Relaxed surfaces of NiPdSi2 (P21/m)

Miller indices refer to the conventional cell with roughly a = 5.4 Å, b = 3.4 Å, c = 5.9 Å, beta = 90.6°. A slab's termination, or an adsorbate's site, needn't be the most stable one. Unless it was free, the lattice is the bulk crystal's, which may come from another functional.

A (011) slab with Pd4Si4 beyond the crystal's formula (Ni14Pd18Si32), relaxed in r2SCAN:
64
Lattice="6.7801 0 0 0.0727 10.7175 0 0 0 25.0623" pbc="T T F"
Si 3.99 3.589 7.194
Si 0.774 4.518 7.227
Si 0.658 9.938 7.259
Si 4.087 9.107 7.368
Pd 5.379 5.368 7.949
Pd 2.038 8.088 8.022
Pd 2.017 2.648 8.087
Ni 5.368 0.007 8.187
Pd 6.039 2.705 8.216
Pd 6.06 8.122 8.304
Ni 2.683 5.264 8.382
Ni 2.739 10.661 8.406
Si 0.635 0.885 9.04
Si 4.035 1.647 9.027
Si 0.72 6.281 8.993
Si 4 7.008 9.017
Si 2.562 3.771 10.127
Si 5.921 4.451 10.095
Si 2.577 9.132 10.127
Si 5.986 9.821 10.157
Ni 3.91 0.047 10.894
Pd 0.539 2.661 10.91
Ni 3.93 5.409 10.92
Pd 0.577 8.01 10.957
Pd 4.475 2.703 11.234
Ni 1.137 5.332 11.154
Pd 4.507 8.048 11.208
Ni 1.18 10.685 11.22
Si 5.883 0.875 12.035
Si 2.479 1.577 12.01
Si 5.913 6.203 11.992
Si 2.516 6.915 12.045
Si 0.907 3.826 13.017
Si 4.32 9.865 13.027
Si 4.29 4.538 13.07
Si 0.944 9.164 13.052
Ni 2.244 0.055 13.843
Pd 5.728 8.038 13.829
Pd 5.696 2.693 13.855
Ni 2.286 5.409 13.908
Pd 2.846 2.731 14.105
Ni 6.273 5.332 14.143
Pd 2.884 8.08 14.152
Ni 6.293 10.694 14.168
Si 4.218 0.92 14.905
Si 0.846 1.609 14.935
Si 0.861 6.97 14.936
Si 4.282 6.29 14.967
Si 6.203 3.733 16.045
Si 6.168 9.094 16.035
Si 2.788 9.855 16.022
Si 2.703 4.46 16.069
Ni 0.684 0.08 16.657
Ni 0.74 5.477 16.681
Pd 4.143 2.619 16.758
Pd 4.164 8.036 16.846
Ni 4.763 0.016 16.875
Pd 1.385 2.653 17.04
Pd 1.406 8.093 16.976
Pd 4.824 5.373 17.113
Si 6.116 1.634 17.694
Si 2.765 0.803 17.803
Si 2.649 6.223 17.835
Si 6.214 7.151 17.869

A (011) slab with Ni4Si4 beyond the crystal's formula (Ni18Pd14Si32), relaxed in r2SCAN:
64
Lattice="5.3589 0 0 -0.092 13.5599 0 0 0 25.0623" pbc="T T F"
Si 0.812 0.473 7.318
Si 1.582 3.964 7.397
Si 0.856 7.512 7.376
Si 1.587 10.578 7.472
Pd 2.642 1.925 8.054
Ni 5.311 5.348 8.147
Pd 2.561 6.011 8.227
Ni -0.064 12.018 8.243
Ni 2.587 8.718 8.294
Pd 2.55 12.695 8.302
Ni 0.039 2.596 8.404
Ni -0.007 9.371 8.582
Si 4.451 0.561 9.021
Si 3.691 3.972 8.962
Si 4.365 7.376 8.955
Si 3.608 10.674 9.059
Si 1.574 2.499 10.126
Si 0.849 5.91 10.111
Si 1.582 9.326 10.206
Si 0.825 12.678 10.17
Ni 5.282 3.894 10.855
Pd 2.654 7.288 10.927
Ni 5.245 10.691 10.933
Pd 2.707 0.508 10.952
Ni -0.027 7.889 11.127
Ni 0.025 1.098 11.197
Pd 2.632 4.441 11.17
Pd 2.596 11.241 11.295
Si 3.782 2.477 12.011
Si 4.457 5.878 11.979
Si 3.763 9.239 12.055
Si 4.421 12.663 12.066
Si 0.8 4.247 12.996
Si 1.458 7.671 13.007
Si 1.531 0.874 13.051
Si 0.764 11.032 13.084
Pd 2.625 5.67 13.767
Ni 5.288 2.252 13.865
Ni 5.248 9.021 13.935
Pd 2.589 12.469 13.892
Pd 2.606 2.842 14.111
Ni -0.024 6.219 14.129
Pd 2.567 9.622 14.135
Ni -0.061 13.016 14.208
Si 3.738 0.851 14.936
Si 4.396 4.232 14.892
Si 3.639 7.584 14.857
Si 4.372 11.001 14.951
Si 0.862 2.789 16.042
Si 1.613 6.236 16.004
Si 0.856 9.534 16.107
Si 1.53 12.939 16.101
Ni 5.228 7.539 16.48
Ni 5.274 0.754 16.658
Pd 2.671 4.215 16.761
Ni 5.285 4.892 16.82
Ni 2.634 8.192 16.768
Pd 2.66 10.899 16.835
Ni 5.269 11.562 16.915
Pd 2.671 1.426 17.008
Si 3.634 6.332 17.59
Si 4.501 2.877 17.744
Si 4.365 9.398 17.687
Si 3.639 12.947 17.666

A (011) slab with Si4 beyond the crystal's formula (Ni16Pd16Si36), relaxed in r2SCAN:
68
Lattice="6.7801 0 0 0.0727 10.7175 0 0 0 27.0828" pbc="T T F"
Si 2.738 10.26 6.842
Si 4.092 1.3 7.63
Si 4.188 9.051 8.223
Si 0.824 9.866 8.204
Si 4.129 3.668 8.258
Si 0.768 4.492 8.305
Ni 5.509 0.046 9.001
Pd 2.125 2.644 9.12
Ni 5.493 5.288 9.109
Pd 2.136 8.003 9.105
Pd 6.141 8.076 9.163
Pd 6.137 2.69 9.298
Ni 2.89 10.701 9.323
Ni 2.788 5.243 9.37
Si 0.732 0.818 10.012
Si 0.734 6.228 9.994
Si 4.159 6.955 9.963
Si 4.158 1.623 10.179
Si 5.972 4.45 11.13
Si 2.608 9.149 11.112
Si 5.996 9.86 11.102
Si 2.58 3.796 11.16
Ni 3.902 0.046 11.901
Pd 0.575 2.648 11.942
Ni 3.979 5.411 11.907
Pd 0.596 8.017 11.898
Ni 1.157 5.335 12.221
Pd 4.536 8.055 12.157
Ni 1.202 10.685 12.227
Pd 4.505 2.711 12.314
Si 5.933 6.215 13.015
Si 2.545 6.943 13.024
Si 5.899 0.857 13.055
Si 2.493 1.576 13.068
Si 0.93 9.165 14.015
Si 4.304 9.884 14.028
Si 0.878 3.798 14.059
Si 4.271 4.526 14.068
Pd 5.698 8.03 14.769
Ni 2.221 0.056 14.856
Pd 5.667 2.686 14.926
Ni 2.266 5.406 14.862
Pd 2.849 8.093 15.141
Pd 2.827 2.723 15.185
Ni 6.224 5.33 15.176
Ni 6.301 10.695 15.182
Si 0.843 6.945 15.923
Si 4.207 0.881 15.981
Si 0.816 1.592 15.971
Si 4.231 6.291 15.953
Si 6.046 9.118 16.904
Si 6.045 3.785 17.119
Si 2.689 4.513 17.088
Si 2.692 9.923 17.071
Ni 0.636 5.498 17.713
Ni 0.533 0.04 17.76
Pd 4.066 8.051 17.785
Pd 4.063 2.665 17.92
Pd 1.287 2.738 17.977
Ni 4.71 5.453 17.973
Pd 1.298 8.097 17.963
Ni 4.694 10.695 18.082
Si 2.656 6.248 18.777
Si 6.074 7.072 18.825
Si 2.599 0.875 18.879
Si 6.016 1.69 18.859
Si 6.111 9.441 19.453
Si 0.685 0.481 20.241

A (011) slab with Si2 beyond the crystal's formula (Ni16Pd16Si34), relaxed in r2SCAN:
66
Lattice="6.7801 0 0 0.0727 10.7175 0 0 0 27.0828" pbc="T T F"
Si 4.106 1.398 7.697
Si 4.165 8.948 8.142
Si 0.751 9.854 8.238
Si 4.123 3.723 8.283
Si 0.691 4.467 8.321
Pd 2.126 8.031 9.03
Ni 5.504 10.702 8.961
Pd 2.077 2.632 9.076
Ni 5.46 5.333 9.144
Ni 2.818 10.664 9.177
Ni 2.765 5.258 9.348
Pd 6.121 8.079 9.259
Pd 6.071 2.667 9.354
Si 0.708 0.826 10.022
Si 0.741 6.237 9.992
Si 4.105 6.978 10.014
Si 4.071 1.528 10.184
Si 2.555 3.8 11.122
Si 5.966 4.476 11.145
Si 2.599 9.185 11.062
Si 5.948 9.831 11.075
Pd 0.56 2.65 11.936
Ni 3.961 5.41 11.901
Pd 0.601 8.027 11.894
Ni 3.874 0.049 11.968
Ni 1.145 5.334 12.224
Pd 4.515 8.061 12.207
Ni 1.176 10.69 12.226
Pd 4.486 2.715 12.254
Si 5.875 0.861 13.011
Si 5.926 6.235 13.029
Si 2.525 6.947 13.021
Si 2.468 1.593 13.072
Si 0.955 9.147 14.011
Si 0.898 3.794 14.062
Si 4.277 4.506 14.054
Si 4.329 9.879 14.071
Pd 5.718 8.026 14.829
Ni 2.247 0.05 14.857
Pd 5.688 2.68 14.875
Ni 2.278 5.407 14.859
Pd 2.864 8.091 15.147
Ni 6.329 10.692 15.115
Pd 2.823 2.714 15.189
Ni 6.243 5.331 15.182
Si 4.237 6.265 15.937
Si 4.255 0.91 16.008
Si 0.824 1.556 16.021
Si 0.868 6.941 15.961
Si 6.132 9.213 16.899
Si 6.098 3.763 17.069
Si 2.682 4.503 17.09
Si 2.716 9.915 17.061
Ni 0.658 5.483 17.735
Pd 4.133 8.073 17.729
Pd 4.083 2.662 17.823
Ni 0.605 0.076 17.906
Ni 4.744 5.408 17.939
Pd 1.346 8.109 18.006
Ni 4.699 0.039 18.122
Pd 1.298 2.71 18.053
Si 2.672 0.887 18.845
Si 2.732 6.274 18.762
Si 6.08 7.018 18.8
Si 6.038 1.792 18.941
Si 6.097 9.343 19.386

A (011) slab with Pd4Si4 beyond the crystal's formula (Ni6Pd10Si16), relaxed in r2SCAN:
32
Lattice="5.3589 0 0 -0.046 6.78 0 0 0 25.0623" pbc="T T F"
Si 0.818 0.743 7.222
Si 1.738 3.993 7.211
Pd 5.307 5.351 7.962
Pd 2.676 2.002 8.058
Pd 2.583 6.028 8.261
Ni 0.071 2.657 8.391
Si 4.454 0.675 9.022
Si 3.678 3.984 9.045
Si 1.568 2.525 10.127
Si 0.864 5.89 10.119
Pd 2.696 0.52 10.928
Ni 5.282 3.888 10.923
Ni 0.021 1.1 11.186
Pd 2.63 4.453 11.227
Si 3.769 2.461 12.033
Si 4.462 5.867 12.001
Si 1.544 0.889 13.029
Si 0.805 4.263 13.061
Pd 2.637 5.677 13.836
Ni 5.292 2.25 13.876
Pd 2.616 2.83 14.134
Ni -0.015 6.242 14.139
Si 3.745 0.825 14.935
Si 4.403 4.24 14.943
Si 0.859 2.675 16.04
Si 1.589 6.146 16.018
Ni 5.242 0.693 16.671
Pd 2.684 4.102 16.801
Pd 2.637 1.348 17.005
Pd 5.319 4.779 17.1
Si 4.495 2.607 17.84
Si 3.529 6.137 17.851

A (011) slab with NiPd beyond the crystal's formula (Ni16Pd16Si30), relaxed in r2SCAN:
62
Lattice="5.3589 0 0 -0.092 13.5599 0 0 0 25.0623" pbc="T T F"
Si 0.768 0.573 7.316
Si 1.563 4.049 7.468
Si 1.492 10.66 7.495
Pd 2.626 1.954 8.014
Pd 2.648 8.732 8.205
Ni 5.26 12.135 8.202
Pd 2.512 12.749 8.249
Ni 5.275 5.226 8.34
Ni 0.039 2.585 8.407
Pd 2.601 5.928 8.436
Ni -0.033 9.462 8.576
Si 4.548 7.351 8.878
Si 4.417 0.589 9.027
Si 3.665 3.9 9.019
Si 3.623 10.781 9.022
Si 1.571 2.501 10.128
Si 0.863 5.973 10.157
Si 1.529 9.283 10.186
Si 0.801 12.687 10.16
Pd 2.693 0.507 10.948
Ni 5.293 3.92 10.864
Pd 2.682 7.297 10.943
Ni 5.234 10.695 10.914
Ni 0.02 1.097 11.196
Pd 2.637 4.435 11.212
Ni -0.024 7.905 11.212
Pd 2.582 11.236 11.229
Si 3.794 2.478 12.016
Si 4.456 5.891 12.012
Si 3.712 9.247 12.031
Si 4.403 12.656 12.057
Si 1.519 0.872 13.046
Si 0.818 4.254 13.005
Si 1.509 7.663 13.031
Si 0.765 11.019 13.05
Pd 2.639 5.674 13.833
Pd 2.584 12.475 13.85
Ni 5.293 2.253 13.867
Ni 5.244 9.005 13.85
Pd 2.62 2.843 14.114
Ni -0.013 6.215 14.149
Pd 2.538 9.613 14.119
Ni -0.073 12.99 14.198
Si 3.742 0.849 14.935
Si 4.42 4.223 14.903
Si 3.692 7.627 14.877
Si 4.357 10.937 14.906
Si 0.896 2.761 16.035
Si 1.598 6.129 16.04
Si 1.556 13.011 16.043
Si 0.672 9.56 16.184
Ni 5.253 7.449 16.486
Pd 2.62 10.982 16.627
Ni 5.273 0.765 16.655
Ni -0.055 11.684 16.723
Pd 2.709 4.161 16.813
Ni 5.32 4.775 16.86
Pd 2.573 8.178 16.857
Pd 2.687 1.396 17.048
Si 3.729 6.25 17.567
Si 3.658 12.861 17.594
Si 4.545 2.777 17.746

A (011) slab with Si2 beyond the crystal's formula (Ni16Pd16Si34), relaxed in r2SCAN:
66
Lattice="6.7801 0 0 0.0727 10.7175 0 0 0 27.0754" pbc="T T F"
Si 2.187 0.552 7.45
Si 3.819 9.425 8.188
Si 0.615 4.528 8.345
Si 0.523 9.903 8.254
Si 3.938 3.787 8.356
Pd 1.98 2.605 8.874
Ni 5.278 5.393 9.141
Pd 1.962 8.12 9.108
Pd 5.883 8.134 9.089
Pd 5.973 2.769 9.233
Ni 5.262 0.016 9.29
Ni 2.574 5.298 9.52
Ni 2.545 0.008 9.727
Si 0.52 6.359 9.89
Si 3.963 7.046 10.023
Si 0.485 0.926 10.051
Si 3.982 1.708 10.086
Si 2.53 3.69 11.108
Si 5.889 4.448 11.079
Si 2.575 9.018 11.227
Si 5.925 9.729 11.167
Ni 3.907 0.036 11.897
Ni 3.934 5.389 11.873
Pd 0.482 2.668 11.984
Ni 1.116 5.32 11.955
Pd 0.541 7.978 12.004
Ni 1.181 10.68 12.117
Pd 4.422 2.712 12.293
Pd 4.467 8.012 12.289
Si 5.878 0.851 13.021
Si 2.456 1.519 13.044
Si 5.941 6.161 12.999
Si 2.496 6.738 13.095
Si 0.927 4.003 13.981
Si 0.967 9.222 14.032
Si 4.262 4.58 14.077
Si 4.325 9.89 14.055
Pd 5.737 2.729 14.786
Pd 5.781 8.029 14.782
Ni 2.243 0.061 14.959
Pd 2.882 2.763 15.071
Ni 2.307 5.421 15.12
Pd 2.941 8.073 15.091
Ni 6.269 5.352 15.203
Ni 6.296 10.704 15.178
Si 0.849 1.722 15.849
Si 4.279 1.012 15.909
Si 4.314 6.292 15.997
Si 0.893 7.051 15.967
Si 6.222 9.033 16.99
Si 2.938 9.815 17.025
Si 6.241 3.695 17.052
Si 2.903 4.382 17.186
Ni 0.805 0.015 17.348
Ni 0.849 5.443 17.555
Ni 4.868 0.007 17.786
Pd 4.23 7.972 17.842
Ni 4.925 5.348 17.934
Pd 1.461 2.621 17.967
Pd 4.32 2.607 17.987
Pd 1.443 8.136 18.201
Si 2.808 6.212 18.73
Si 6.265 6.953 18.72
Si 2.9 0.838 18.821
Si 6.384 1.315 18.887
Si 1.236 10.188 19.625

A (011) slab with Ni4Si4 beyond the crystal's formula (Ni10Pd6Si16), relaxed in r2SCAN:
32
Lattice="5.3589 0 0 -0.046 6.78 0 0 0 25.0623" pbc="T T F"
Si 0.913 0.605 7.414
Si 1.633 3.784 7.478
Ni -0.022 5.237 8.212
Ni 2.633 1.893 8.274
Pd 2.581 5.927 8.268
Ni 0.04 2.54 8.542
Si 4.414 0.541 8.961
Si 3.662 3.872 9.01
Si 0.86 5.893 10.145
Si 1.625 2.522 10.179
Pd 2.707 0.499 10.937
Ni 5.289 3.893 10.895
Ni 0.022 1.098 11.135
Pd 2.641 4.445 11.242
Si 3.81 2.461 12.045
Si 4.465 5.883 12.019
Si 1.503 0.889 13.017
Si 0.802 4.247 13.044
Pd 2.626 5.685 13.82
Ni 5.291 2.252 13.927
Pd 2.606 2.851 14.125
Ni -0.023 6.237 14.167
Si 3.688 0.829 14.884
Si 4.407 4.237 14.917
Si 0.899 2.809 16.101
Si 1.605 6.258 16.052
Ni 5.273 0.81 16.52
Ni 2.68 1.457 16.788
Pd 2.686 4.203 16.794
Ni 5.289 4.893 16.85
Si 4.4 2.745 17.648
Si 3.634 6.346 17.585

A (011) slab with Pd2Si2 beyond the crystal's formula (Ni14Pd16Si30), relaxed in r2SCAN:
60
Lattice="8.6136 0 0 2.0029 8.4362 0 0 0 25.0623" pbc="T T F"
Si 6.244 3.97 7.371
Si 4.085 1.187 7.544
Si 9.377 5.717 7.73
Pd 8.495 3.369 8.122
Ni 4.193 3.335 8.236
Pd 5.26 7.536 8.188
Pd 6.319 1.659 8.309
Pd 2.95 5.888 8.449
Ni 2.133 1.645 8.546
Ni 7.343 5.744 8.492
Si 8.58 1.025 8.888
Si 7.6 7.918 8.941
Si 2.1 3.784 9.012
Si 5.189 5.282 9.121
Si 1.842 7.314 10.002
Si 2.959 0.305 10.177
Si 5.202 2.968 10.182
Si 8.25 4.507 10.202
Ni 3.044 2.476 10.896
Pd 4.052 6.657 10.945
Ni 8.36 6.697 10.855
Pd 7.383 2.392 10.966
Ni 0.895 0.691 11.199
Pd 5.151 0.657 11.187
Pd 1.816 4.92 11.213
Ni 6.183 4.873 11.263
Si 7.397 0.105 12.032
Si 0.971 2.802 11.989
Si 6.288 6.995 12.023
Si 4.041 4.363 12.055
Si 3.876 1.957 13.007
Si 9.133 6.216 13.03
Si 3.632 7.762 13.039
Si 6.945 3.519 13.073
Ni 1.734 1.448 13.799
Pd 6.101 1.401 13.849
Ni 7.022 5.63 13.863
Pd 2.766 5.664 13.876
Pd 9.148 3.929 14.097
Pd 5.868 8.1 14.117
Ni 4.873 3.845 14.166
Ni 10.173 8.06 14.208
Si 8.281 1.814 14.86
Si 2.715 3.352 14.881
Si 4.958 6.016 14.885
Si 8.078 7.443 15.061
Si 2.728 1.038 15.941
Si 5.817 2.537 16.05
Si 2.32 6.839 16.121
Si 7.95 5.296 16.174
Ni 5.784 4.676 16.517
Pd 4.967 0.432 16.614
Ni 0.574 0.576 16.571
Ni 3.724 2.985 16.827
Pd 1.598 4.661 16.754
Pd 8.035 2.951 16.941
Pd 4.659 7.221 16.874
Si 7.154 0.604 17.332
Si 3.831 5.133 17.518
Si 1.673 2.35 17.692

A (011) slab with Si6 beyond the crystal's formula (Ni16Pd16Si38), relaxed in r2SCAN:
70
Lattice="5.3589 0 0 -0.092 13.5599 0 0 0 27.0828" pbc="T T F"
Si 0.319 9.473 6.817
Si 4.042 4.156 7.536
Si 4.006 10.897 7.655
Si 1.654 10.949 8.022
Si 0.917 0.728 8.214
Si 0.879 7.603 8.199
Si 1.772 4.203 8.251
Ni 0.077 2.79 8.899
Ni 0.016 5.54 8.865
Ni -0.044 12.296 8.994
Pd 2.743 2.14 9.056
Pd 2.709 8.944 9.111
Pd 2.616 12.898 9.21
Pd 2.643 6.143 9.317
Ni 0.034 9.627 9.324
Si 4.553 0.789 10.001
Si 4.523 7.515 9.968
Si 3.928 4.154 10.101
Si 3.716 10.949 10.186
Si 1.342 2.519 10.976
Si 0.808 5.884 11.077
Si 1.526 9.318 11.135
Si 0.805 12.721 11.087
Pd 2.692 0.593 11.837
Pd 2.645 7.326 11.937
Ni 5.263 10.678 11.887
Ni 5.255 3.906 12.029
Pd 2.599 4.454 12.134
Ni -0.024 7.874 12.2
Ni 0.007 1.12 12.26
Pd 2.578 11.278 12.291
Si 4.442 5.873 13.036
Si 3.735 9.255 13.048
Si 4.395 12.669 13.004
Si 3.697 2.475 13.071
Si 1.616 0.875 14.012
Si 1.486 7.655 14.035
Si 0.778 11.037 14.047
Si 0.825 4.242 14.078
Ni 5.306 2.231 14.823
Pd 2.642 5.632 14.792
Ni 5.245 9.036 14.883
Pd 2.622 12.457 14.949
Pd 2.576 9.584 15.146
Ni -0.034 13.004 15.054
Pd 2.621 2.757 15.245
Ni -0.042 6.232 15.196
Si 3.695 7.592 15.948
Si 4.416 4.189 15.995
Si 4.413 11.026 16.006
Si 3.971 0.831 16.106
Si 1.504 5.961 16.897
Si 1.293 12.756 16.982
Si 0.76 2.561 17.082
Si 0.698 9.395 17.115
Ni 5.187 7.283 17.759
Pd 2.577 10.767 17.766
Pd 2.604 4.012 17.872
Pd 2.569 1.21 18.027
Pd 2.512 7.966 17.972
Ni 5.265 4.614 18.089
Ni 5.236 0.561 18.184
Ni 5.205 11.37 18.218
Si 3.448 12.707 18.832
Si 4.396 2.622 18.869
Si 4.342 9.307 18.884
Si 3.567 5.961 19.061
Si 1.215 6.013 19.428
Si 1.179 12.755 19.547
Si 4.902 7.437 20.266

A (011) slab with Si4 beyond the crystal's formula (Ni6Pd6Si16), relaxed in r2SCAN:
28
Lattice="5.3589 0 0 -0.046 6.78 0 0 0 24.1356" pbc="T T F"
Si 0.314 2.73 6.807
Si 4.021 4.188 7.628
Si 1.658 4.232 7.986
Si 0.886 0.884 8.214
Ni -0.018 5.599 8.935
Pd 2.726 2.25 9.114
Pd 2.63 6.2 9.164
Ni 0.046 2.934 9.293
Si 4.533 0.807 9.985
Si 3.757 4.275 10.176
Si 1.511 2.574 11.114
Si 0.834 5.942 11.056
Pd 2.702 0.568 11.846
Ni 5.293 3.957 11.909
Ni 0.019 1.108 12.227
Pd 2.611 4.497 12.29
Si 3.802 2.492 13.021
Si 4.433 5.903 13.079
Si 1.556 0.79 13.959
Si 0.78 4.258 14.151
Ni 5.267 2.131 14.843
Pd 2.587 2.815 15.022
Pd 2.637 5.645 14.972
Ni 5.285 6.246 15.201
Si 4.427 4.181 15.921
Si 3.655 0.833 16.149
Si 1.292 0.877 16.507
Si 4.999 2.335 17.329
